Relaxed structures from a DFT study of Hf on Mo's site at the 1/2⟨111⟩ screw dislocation in Mo (Im-3m)

They can include metastable forms and reference structures, such as a clean host or a free molecule. Learned potentials proposed many of the starting structures, and made any amorphous part.

The defect in the dipole's cell (HfMo692), relaxed in PBEsol with the first 510 atoms held:
693
Lattice="26.8772 -24.396 1.3538 26.8772 24.396 -1.3538 0 0 8.1315" pbc="T T T"
Mo 27.551 21.079 -1.038
Mo 37.763 12.198 -0.619
Mo 18.612 9.994 -0.378
Mo 33.944 9.976 -0.445
Mo 33.944 14.419 -0.445
Mo 18.619 5.584 -0.28
Mo 22.465 7.778 -0.258
Mo 30.125 7.75 -0.296
Mo 26.304 9.98 -0.275
Mo 22.466 12.197 -0.3
Mo 30.128 12.197 -0.337
Mo 26.304 14.414 -0.275
Mo 22.464 16.616 -0.258
Mo 30.125 16.645 -0.294
Mo 30.104 3.303 -0.164
Mo 26.291 5.543 -0.197
Mo 26.291 18.851 -0.195
Mo 30.104 21.093 -0.162
Mo 18.591 1.157 -0.052
Mo 9.552 3.385 -0.087
Mo 22.445 3.35 -0.132
Mo 26.25 1.105 -0.048
Mo 26.25 23.29 -0.046
Mo 9.573 7.785 0.066
Mo 18.54 -3.298 0.217
Mo 14.756 -1.093 0.219
Mo 40.31 7.77 0.152
Mo 13.46 5.582 0.335
Mo 13.452 9.99 0.295
Mo 36.489 9.981 0.348
Mo 36.489 14.414 0.348
Mo 4.481 -1.073 0.375
Mo 50.574 -1.123 0.409
Mo 14.707 -5.544 0.492
Mo 8.275 1.167 0.533
Mo 17.328 7.789 0.514
Mo 32.672 7.75 0.537
Mo 32.672 12.197 0.495
Mo 32.671 16.646 0.538
Mo 4.43 3.369 0.609
Mo 21.183 9.991 0.593
Mo 28.854 9.975 0.601
Mo 25.027 12.197 0.622
Mo 21.183 14.403 0.593
Mo 28.854 14.42 0.602
Mo 10.887 -7.77 0.749
Mo 13.476 1.164 0.683
Mo 17.332 3.379 0.684
Mo 28.844 5.531 0.683
Mo 46.68 5.524 0.719
Mo 21.181 5.573 0.682
Mo 25.023 7.767 0.661
Mo 25.022 16.627 0.661
Mo 28.843 18.864 0.685
Mo 10.882 -3.336 0.824
Mo 28.804 1.088 0.845
Mo 24.998 3.333 0.777
Mo 8.274 5.585 0.841
Mo 24.997 21.062 0.779
Mo 24.946 -1.106 0.948
Mo 21.143 1.14 0.86
Mo 42.856 7.758 0.922
Mo 7.066 -5.528 0.996
Mo 17.288 -1.068 1.019
Mo 24.905 -18.852 1.096
Mo 24.905 -5.544 1.097
Mo 21.092 -3.304 1.065
Mo 12.16 3.405 1.129
Mo 12.16 7.783 1.13
Mo 39.037 9.986 1.128
Mo 32.578 -18.811 1.182
Mo 21.071 -16.646 1.194
Mo 28.732 -16.617 1.158
Mo 24.893 -14.415 1.175
Mo 21.069 -12.198 1.237
Mo 28.731 -12.198 1.2
Mo 24.893 -9.98 1.175
Mo 21.071 -7.75 1.196
Mo 28.732 -7.779 1.159
Mo 7.031 -1.067 1.238
Mo 17.253 -14.42 1.345
Mo 32.585 -14.402 1.279
Mo 17.252 -9.977 1.346
Mo 17.254 -5.528 1.26
Mo 35.217 7.758 1.334
Mo 16.033 9.992 1.327
Mo 35.216 12.198 1.302
Mo 35.217 16.638 1.335
Mo 13.438 -3.337 1.432
Mo 3.176 1.141 1.397
Mo 49.269 1.088 1.41
Mo 16.046 5.584 1.418
Mo 31.4 9.973 1.448
Mo 31.4 14.422 1.449
Mo 13.434 -12.198 1.52
Mo 13.433 -7.771 1.506
Mo 31.394 5.524 1.536
Mo 19.9 7.787 1.502
Mo 23.747 9.985 1.53
Mo 19.897 12.197 1.456
Mo 27.58 12.197 1.513
Mo 23.747 14.409 1.53
Mo 31.394 18.871 1.538
Mo 10.846 1.166 1.581
Mo 6.988 3.379 1.576
Mo 19.891 3.368 1.649
Mo 23.737 5.558 1.61
Mo 27.576 7.757 1.552
Mo 27.576 16.637 1.553
Mo 23.736 18.836 1.611
Mo 16.045 1.166 1.726
Mo 27.551 3.316 1.671
Mo 27.551 21.079 1.672
Mo 27.5 -23.273 1.845
Mo 9.613 -5.544 1.763
Mo 27.5 -1.123 1.845
Mo 23.697 1.122 1.766
Mo 23.645 -21.079 1.938
Mo 23.645 -3.317 1.94
Mo 19.838 -1.074 1.882
Mo 10.861 5.582 1.923
Mo 41.585 9.981 1.909
Mo 27.46 -18.837 2
Mo 27.46 -5.559 2.001
Mo 5.78 -3.297 2.04
Mo 9.564 -1.092 2.039
Mo 23.621 -16.638 2.058
Mo 31.297 -16.608 2.109
Mo 27.449 -14.409 2.081
Mo 23.616 -12.198 2.098
Mo 27.449 -9.986 2.081
Mo 23.62 -7.758 2.059
Mo 19.802 -5.525 2.075
Mo 15.989 -3.308 2.129
Mo 37.763 7.77 2.105
Mo 37.763 12.198 2.091
Mo 19.796 -14.423 2.162
Mo 31.3 -12.198 2.155
Mo 19.796 -9.974 2.163
Mo 1.927 -1.089 2.201
Mo 14.747 7.785 2.193
Mo 35.164 -14.403 2.285
Mo 15.981 -12.198 2.309
Mo 15.98 -7.759 2.277
Mo 51.823 1.105 2.303
Mo 5.729 1.157 2.31
Mo 14.768 3.384 2.347
Mo 18.612 9.994 2.332
Mo 33.944 9.976 2.265
Mo 33.944 14.419 2.266
Mo 47.969 3.303 2.419
Mo 18.619 5.584 2.431
Mo 30.125 7.75 2.415
Mo 26.304 9.98 2.436
Mo 22.466 12.197 2.411
Mo 30.128 12.197 2.373
Mo 26.304 14.414 2.436
Mo 30.125 16.645 2.417
Mo 12.16 -9.986 2.483
Mo 12.16 -5.555 2.483
Mo 12.159 -1.109 2.486
Mo 30.104 3.303 2.546
Mo 26.291 5.543 2.514
Mo 22.465 7.778 2.452
Mo 22.464 16.616 2.452
Mo 26.291 18.851 2.515
Mo 30.104 21.093 2.549
Mo 9.552 3.385 2.624
Mo 22.445 3.35 2.579
Mo 26.25 1.105 2.663
Mo 18.591 1.157 2.659
Mo 26.25 23.29 2.665
Mo 26.199 -21.062 2.832
Mo 8.331 -3.307 2.838
Mo 26.198 -3.333 2.834
Mo 22.392 -1.089 2.766
Mo 9.573 7.785 2.777
Mo 22.353 -18.865 2.926
Mo 30.016 -18.822 2.929
Mo 26.174 -16.628 2.949
Mo 26.174 -7.768 2.95
Mo 22.352 -5.531 2.928
Mo 18.54 -3.298 2.928
Mo 14.756 -1.093 2.93
Mo 40.31 7.77 2.862
Mo 22.342 -14.42 3.009
Mo 30.013 -14.404 3.018
Mo 26.17 -12.198 2.989
Mo 22.342 -9.975 3.01
Mo 30.013 -9.992 3.018
Mo 13.46 5.582 3.046
Mo 13.452 9.99 3.005
Mo 18.525 -16.647 3.072
Mo 33.869 -16.606 3.099
Mo 18.525 -12.198 3.116
Mo 18.525 -7.75 3.074
Mo 4.481 -1.073 3.086
Mo 50.574 -1.123 3.12
Mo 36.489 9.981 3.058
Mo 36.489 14.414 3.059
Mo 14.707 -5.544 3.203
Mo 8.275 1.167 3.243
Mo 17.328 7.789 3.224
Mo 32.672 7.75 3.247
Mo 32.672 12.197 3.205
Mo 32.671 16.646 3.249
Mo 37.745 -14.406 3.317
Mo 14.708 -9.982 3.263
Mo 4.43 3.369 3.32
Mo 21.183 9.991 3.303
Mo 28.854 9.975 3.312
Mo 25.027 12.197 3.332
Mo 21.183 14.403 3.303
Mo 28.854 14.42 3.313
Mo 13.476 1.164 3.394
Mo 17.332 3.379 3.394
Mo 28.844 5.531 3.393
Mo 46.68 5.524 3.429
Mo 21.181 5.573 3.393
Mo 25.023 7.767 3.371
Mo 25.022 16.627 3.372
Mo 28.844 18.864 3.396
Mo 10.887 -7.77 3.459
Mo 10.882 -3.336 3.535
Mo 24.998 3.333 3.488
Mo 24.997 21.062 3.489
Mo 21.143 1.14 3.571
Mo 28.804 1.088 3.556
Mo 8.274 5.585 3.552
Mo 42.856 7.758 3.633
Mo 28.753 -21.045 3.743
Mo 7.066 -5.528 3.707
Mo 17.288 -1.068 3.73
Mo 24.946 -1.106 3.658
Mo 24.905 -18.852 3.806
Mo 24.905 -5.544 3.808
Mo 21.092 -3.304 3.775
Mo 12.16 3.405 3.839
Mo 12.16 7.783 3.84
Mo 39.037 9.986 3.839
Mo 32.578 -18.811 3.893
Mo 21.071 -16.646 3.905
Mo 28.732 -16.617 3.869
Mo 24.893 -14.415 3.885
Mo 21.069 -12.198 3.948
Mo 28.731 -12.198 3.911
Mo 24.893 -9.98 3.886
Mo 21.071 -7.75 3.906
Mo 28.732 -7.779 3.869
Mo 7.031 -1.067 3.949
Mo 32.585 -14.402 3.989
Mo 17.254 -5.528 3.97
Mo 35.217 7.758 4.045
Mo 16.033 9.992 4.037
Mo 35.216 12.198 4.013
Mo 35.217 16.638 4.045
Mo 17.253 -14.42 4.055
Mo 17.253 -9.977 4.056
Mo 13.438 -3.337 4.143
Mo 3.176 1.141 4.108
Mo 49.269 1.088 4.12
Mo 16.046 5.584 4.129
Mo 13.434 -12.198 4.23
Mo 13.433 -7.771 4.217
Mo 31.394 5.524 4.246
Mo 19.9 7.787 4.213
Mo 23.747 9.985 4.24
Mo 31.4 9.973 4.158
Mo 19.897 12.197 4.166
Mo 27.58 12.197 4.223
Mo 23.747 14.409 4.24
Mo 31.4 14.422 4.159
Mo 31.394 18.871 4.248
Mo 10.846 1.166 4.292
Mo 6.988 3.379 4.286
Mo 23.737 5.558 4.321
Mo 27.576 7.757 4.262
Mo 27.576 16.637 4.264
Mo 23.736 18.836 4.321
Mo 16.045 1.166 4.437
Mo 27.551 3.316 4.381
Mo 19.891 3.368 4.359
Mo 27.551 21.079 4.383
Mo 9.613 -5.544 4.473
Mo 23.697 1.122 4.476
Mo 27.5 -23.273 4.556
Mo 23.645 -21.079 4.649
Mo 19.838 -1.074 4.593
Mo 27.5 -1.123 4.556
Mo 10.861 5.582 4.634
Mo 41.585 9.981 4.619
Mo 27.46 -18.837 4.71
Mo 27.46 -5.559 4.711
Mo 23.645 -3.317 4.651
Mo 9.564 -1.092 4.749
Mo 23.621 -16.638 4.768
Mo 31.297 -16.608 4.82
Mo 27.449 -14.409 4.792
Mo 23.616 -12.198 4.809
Mo 27.449 -9.986 4.792
Mo 23.62 -7.758 4.77
Mo 19.802 -5.525 4.785
Mo 5.78 -3.298 4.751
Mo 15.989 -3.308 4.839
Mo 37.763 7.77 4.815
Mo 37.763 12.198 4.802
Mo 19.796 -14.423 4.873
Mo 31.3 -12.198 4.865
Mo 19.796 -9.974 4.874
Mo 1.927 -1.089 4.911
Mo 14.747 7.785 4.903
Mo 35.164 -14.403 4.996
Mo 15.981 -12.198 5.019
Mo 15.98 -7.759 4.987
Mo 51.823 1.105 5.013
Mo 5.729 1.157 5.021
Mo 18.612 9.994 5.043
Mo 33.944 9.976 4.976
Mo 33.944 14.419 4.976
Mo 47.969 3.303 5.129
Mo 14.768 3.384 5.058
Mo 18.619 5.584 5.141
Mo 30.125 7.75 5.125
Mo 26.304 9.98 5.146
Mo 22.466 12.197 5.121
Mo 30.128 12.197 5.084
Mo 26.304 14.414 5.146
Mo 30.125 16.645 5.127
Mo 12.16 -9.986 5.193
Mo 12.16 -5.555 5.193
Mo 12.159 -1.109 5.196
Mo 26.291 5.543 5.224
Mo 22.465 7.778 5.163
Mo 22.464 16.616 5.163
Mo 26.291 18.851 5.226
Mo 30.104 3.303 5.257
Mo 9.552 3.385 5.334
Mo 22.445 3.35 5.289
Mo 30.104 21.093 5.259
Mo 26.25 1.105 5.373
Mo 18.591 1.157 5.369
Mo 26.25 23.29 5.375
Mo 26.199 -21.062 5.543
Mo 8.331 -3.307 5.549
Mo 26.198 -3.333 5.544
Mo 22.392 -1.089 5.476
Mo 9.573 7.785 5.487
Mo 22.353 -18.865 5.636
Mo 30.016 -18.822 5.64
Mo 22.352 -5.531 5.639
Mo 18.54 -3.298 5.638
Mo 14.756 -1.093 5.64
Mo 40.31 7.77 5.573
Mo 26.174 -16.628 5.66
Mo 22.342 -14.42 5.719
Mo 30.013 -14.404 5.729
Mo 26.17 -12.198 5.7
Mo 22.342 -9.975 5.72
Mo 30.013 -9.992 5.729
Mo 26.174 -7.768 5.661
Mo 13.452 9.99 5.716
Mo 18.525 -16.647 5.783
Mo 33.869 -16.606 5.809
Mo 18.525 -12.198 5.827
Mo 18.525 -7.75 5.785
Mo 4.481 -1.073 5.796
Mo 50.574 -1.123 5.83
Mo 13.46 5.582 5.756
Mo 36.489 9.981 5.769
Mo 36.489 14.414 5.769
Mo 14.707 -5.544 5.913
Mo 17.328 7.789 5.935
Mo 32.672 12.197 5.916
Mo 37.745 -14.406 6.027
Mo 14.708 -9.982 5.973
Mo 8.275 1.167 5.954
Mo 4.43 3.369 6.03
Mo 32.672 7.75 5.958
Mo 21.183 9.991 6.014
Mo 28.854 9.975 6.022
Mo 25.027 12.197 6.043
Mo 21.183 14.403 6.014
Mo 28.854 14.42 6.024
Mo 32.671 16.646 5.96
Mo 13.476 1.164 6.105
Mo 17.332 3.379 6.105
Mo 28.844 5.531 6.104
Mo 46.68 5.524 6.14
Mo 21.181 5.573 6.103
Mo 25.023 7.767 6.082
Mo 25.022 16.627 6.083
Mo 28.844 18.864 6.107
Mo 10.887 -7.77 6.17
Mo 10.882 -3.336 6.245
Mo 24.998 3.333 6.198
Mo 24.997 21.062 6.2
Mo 21.143 1.14 6.281
Mo 28.804 1.088 6.266
Mo 8.274 5.585 6.262
Mo 42.856 7.758 6.343
Mo 7.066 -5.528 6.417
Mo 17.288 -1.068 6.44
Mo 24.946 -1.106 6.369
Mo 28.753 -21.045 6.454
Mo 24.905 -18.852 6.517
Mo 24.905 -5.544 6.518
Mo 21.092 -3.304 6.486
Mo 39.037 9.986 6.549
Mo 32.578 -18.811 6.603
Mo 21.071 -16.646 6.615
Mo 28.732 -16.617 6.579
Mo 24.893 -14.415 6.596
Mo 28.731 -12.198 6.621
Mo 24.893 -9.98 6.596
Mo 21.071 -7.75 6.617
Mo 28.732 -7.779 6.58
Mo 12.16 3.405 6.55
Mo 12.16 7.783 6.551
Mo 32.585 -14.402 6.7
Mo 21.069 -12.198 6.658
Mo 17.254 -5.528 6.681
Mo 7.031 -1.067 6.659
Mo 16.033 9.992 6.748
Mo 35.216 12.198 6.724
Mo 17.253 -14.42 6.766
Mo 17.253 -9.977 6.767
Mo 3.176 1.141 6.819
Mo 49.269 1.088 6.83
Mo 16.046 5.584 6.839
Mo 35.217 7.758 6.756
Mo 35.217 16.638 6.756
Mo 13.434 -12.198 6.941
Mo 13.433 -7.771 6.927
Mo 13.438 -3.337 6.854
Mo 19.9 7.787 6.924
Mo 31.4 9.973 6.869
Mo 19.897 12.197 6.877
Mo 27.58 12.197 6.934
Mo 31.4 14.422 6.87
Mo 10.846 1.166 7.003
Mo 6.988 3.379 6.997
Mo 31.394 5.524 6.957
Mo 23.737 5.558 7.032
Mo 27.576 7.757 6.973
Mo 23.747 9.985 6.951
Mo 23.747 14.409 6.951
Mo 27.576 16.637 6.974
Mo 23.736 18.836 7.032
Mo 31.394 18.871 6.959
Mo 16.045 1.166 7.148
Mo 27.551 3.316 7.092
Mo 19.891 3.368 7.07
Mo 9.613 -5.544 7.184
Mo 23.697 1.122 7.187
Mo 27.5 -23.273 7.266
Mo 19.838 -1.074 7.304
Mo 27.5 -1.123 7.266
Mo 10.861 5.582 7.345
Mo 41.585 9.981 7.329
Mo 23.645 -21.079 7.359
Mo 27.46 -18.837 7.421
Mo 27.46 -5.559 7.421
Mo 23.645 -3.317 7.361
Mo 23.621 -16.638 7.479
Mo 31.297 -16.608 7.53
Mo 27.449 -14.409 7.502
Mo 23.616 -12.198 7.519
Mo 27.449 -9.986 7.502
Mo 23.62 -7.758 7.48
Mo 19.802 -5.525 7.496
Mo 5.78 -3.297 7.462
Mo 15.989 -3.308 7.55
Mo 9.564 -1.092 7.46
Mo 37.763 7.77 7.526
Mo 19.796 -14.423 7.583
Mo 31.3 -12.198 7.575
Mo 19.796 -9.974 7.584
Mo 1.927 -1.089 7.622
Mo 14.747 7.785 7.614
Mo 35.164 -14.403 7.705
Mo 15.981 -12.198 7.729
Mo 15.98 -7.759 7.698
Mo 51.823 1.105 7.724
Mo 5.729 1.157 7.732
Mo 47.969 3.303 7.84
Mo 14.768 3.384 7.769
Mo 12.16 -9.986 7.904
Mo 12.16 -5.555 7.904
Mo 12.159 -1.109 7.907
Mo 22.392 -1.089 8.187
Mo 26.199 -21.062 8.253
Mo 22.353 -18.865 8.346
Mo 22.352 -5.531 8.349
Mo 8.33 -3.307 8.26
Mo 26.198 -3.333 8.254
Mo 30.016 -18.822 8.35
Mo 26.174 -16.628 8.37
Mo 22.342 -14.42 8.429
Mo 30.013 -14.404 8.439
Mo 26.17 -12.198 8.41
Mo 22.342 -9.975 8.43
Mo 30.013 -9.992 8.439
Mo 26.174 -7.768 8.371
Mo 18.525 -16.647 8.493
Mo 33.869 -16.606 8.519
Mo 18.525 -12.198 8.537
Mo 18.525 -7.75 8.495
Mo 37.745 -14.406 8.737
Mo 14.708 -9.982 8.684
Mo 28.753 -21.045 9.164
Mo 14.742 12.195 -0.549
Mo 18.613 14.399 -0.377
Mo 44.132 5.53 -0.095
Mo 40.318 3.344 0.076
Mo 33.85 -3.381 0.219
Mo 37.668 -1.075 0.2
Mo 46.768 -3.37 0.293
Mo 42.933 -1.163 0.371
Mo 36.49 5.545 0.408
Mo 46.718 1.073 0.526
Mo 17.322 12.196 0.468
Mo 37.744 -9.993 0.604
Mo 37.722 -5.62 0.58
Mo 36.433 1.109 0.677
Mo 32.653 3.299 0.683
Mo 21.182 18.82 0.682
Mo 41.631 -7.793 0.841
Mo 42.869 3.311 0.774
Mo 28.751 -3.35 1.032
Mo 41.678 -3.384 1.009
Mo 32.6 -1.157 0.952
Mo 45.499 -5.587 1.074
Mo 39.055 1.126 1.128
Mo 39.037 5.557 1.129
Mo 32.572 -5.586 1.178
Mo 49.323 -3.351 1.222
Mo 32.583 -9.997 1.276
Mo 36.417 -3.385 1.256
Mo 45.471 -1.158 1.303
Mo 16.035 14.398 1.328
Mo 36.455 -12.2 1.449
Mo 36.447 -7.787 1.41
Mo 35.2 3.316 1.484
Mo 19.901 16.606 1.503
Mo 40.33 -9.995 1.649
Mo 41.64 1.095 1.577
Mo 45.419 3.298 1.571
Mo 40.347 -5.589 1.697
Mo 31.357 1.074 1.729
Mo 41.584 5.547 1.849
Mo 44.208 -7.794 1.869
Mo 35.139 -1.168 1.887
Mo 31.301 -3.369 1.963
Mo 44.209 -3.383 2.036
Mo 40.348 -1.173 2.037
Mo 31.295 -7.789 2.108
Mo 35.137 -5.589 2.191
Mo 48.022 -1.142 2.214
Mo 37.757 3.338 2.179
Mo 14.742 12.194 2.161
Mo 35.159 -9.999 2.283
Mo 18.614 14.398 2.333
Mo 44.169 1.069 2.375
Mo 33.943 5.528 2.35
Mo 39.037 -12.2 2.483
Mo 39.041 -7.792 2.485
Mo 39.052 -3.421 2.545
Mo 33.906 1.07 2.588
Mo 44.131 5.528 2.616
Mo 42.935 -5.596 2.78
Mo 30.051 -1.14 2.75
Mo 40.317 3.338 2.788
Mo 30.013 -5.575 2.927
Mo 33.856 -3.381 2.926
Mo 37.718 -1.161 2.915
Mo 46.772 -3.37 3.002
Mo 33.875 -12.199 3.142
Mo 33.866 -7.794 3.091
Mo 42.926 -1.162 3.085
Mo 36.49 5.546 3.119
Mo 46.717 1.074 3.236
Mo 17.322 12.196 3.179
Mo 37.743 -9.993 3.313
Mo 37.728 -5.598 3.271
Mo 36.44 1.091 3.387
Mo 32.653 3.299 3.394
Mo 21.183 18.82 3.393
Mo 41.629 -7.791 3.55
Mo 42.868 3.309 3.483
Mo 28.749 -3.35 3.743
Mo 41.663 -3.386 3.711
Mo 32.602 -1.158 3.664
Mo 45.499 -5.587 3.783
Mo 39.037 1.105 3.836
Mo 39.036 5.556 3.839
Mo 32.574 -5.586 3.891
Mo 49.323 -3.351 3.932
Mo 32.582 -9.997 3.988
Mo 36.41 -3.385 3.961
Mo 45.472 -1.158 4.011
Mo 16.037 14.396 4.038
Mo 36.445 -7.791 4.124
Mo 36.455 -12.201 4.16
Mo 35.205 3.309 4.193
Mo 19.902 16.606 4.213
Mo 41.634 1.089 4.286
Mo 45.42 3.299 4.281
Mo 40.331 -9.993 4.361
Mo 40.345 -5.598 4.402
Mo 31.357 1.074 4.438
Mo 44.207 -7.795 4.582
Mo 35.148 -1.161 4.588
Mo 41.583 5.546 4.558
Mo 31.301 -3.369 4.672
Mo 44.217 -3.381 4.748
Mo 31.295 -7.789 4.818
Mo 40.355 -1.163 4.754
Mo 35.138 -5.595 4.893
Mo 48.023 -1.141 4.925
Mo 37.757 3.339 4.887
Mo 14.742 12.196 4.873
Mo 35.161 -9.997 4.993
Mo 18.613 14.399 5.044
Mo 39.022 -3.421 5.129
Mo 44.168 1.07 5.086
Mo 33.943 5.528 5.061
Mo 39.037 -12.2 5.192
Mo 39.033 -7.792 5.188
Mo 33.905 1.069 5.3
Mo 44.131 5.527 5.326
Mo 42.936 -5.59 5.482
Mo 30.053 -1.141 5.461
Mo 40.317 3.337 5.496
Mo 30.014 -5.575 5.639
Mo 33.864 -3.383 5.637
Mo 37.725 -1.172 5.633
Mo 46.772 -3.37 5.712
Mo 33.865 -7.794 5.804
Mo 42.935 -1.169 5.786
Mo 36.489 5.547 5.828
Mo 33.875 -12.199 5.853
Mo 46.717 1.073 5.946
Mo 17.323 12.194 5.889
Mo 37.744 -9.995 6.026
Mo 37.727 -5.589 5.977
Mo 36.435 1.097 6.097
Mo 32.655 3.299 6.104
Mo 21.182 18.82 6.104
Mo 42.873 3.316 6.191
Mo 41.627 -7.787 6.263
Mo 41.656 -3.385 6.416
Mo 32.603 -1.158 6.371
Mo 45.501 -5.587 6.495
Mo 28.75 -3.35 6.453
Mo 39.019 1.126 6.544
Mo 39.036 5.557 6.548
Mo 32.574 -5.586 6.599
Mo 49.322 -3.351 6.643
Mo 32.583 -9.996 6.698
Mo 36.395 -3.383 6.663
Mo 45.474 -1.157 6.722
Mo 16.034 14.401 6.749
Mo 36.443 -7.793 6.832
Mo 36.455 -12.2 6.87
Mo 35.204 3.311 6.902
Mo 19.902 16.606 6.924
Mo 41.642 1.108 6.997
Mo 45.421 3.299 6.992
Mo 40.33 -9.993 7.07
Mo 40.351 -5.62 7.094
Mo 31.355 1.074 7.148
Mo 44.208 -7.793 7.29
Mo 35.141 -1.162 7.302
Mo 41.584 5.545 7.269
Mo 31.305 -3.369 7.382
Mo 31.294 -7.789 7.529
Mo 44.223 -3.381 7.454
Mo 40.405 -1.076 7.47
Mo 35.14 -5.589 7.607
Mo 48.023 -1.142 7.636
Mo 37.756 3.345 7.6
Mo 35.162 -9.994 7.703
Mo 44.172 1.069 7.795
Mo 33.941 5.53 7.771
Mo 39.037 -12.2 7.903
Mo 39.037 -7.795 7.902
Hf 39.037 -3.363 7.903
Mo 33.902 1.069 8.011
Mo 42.932 -5.59 8.197
Mo 30.052 -1.141 8.171
Mo 30.014 -5.574 8.349
Mo 33.865 -7.792 8.515
Mo 33.874 -12.201 8.563
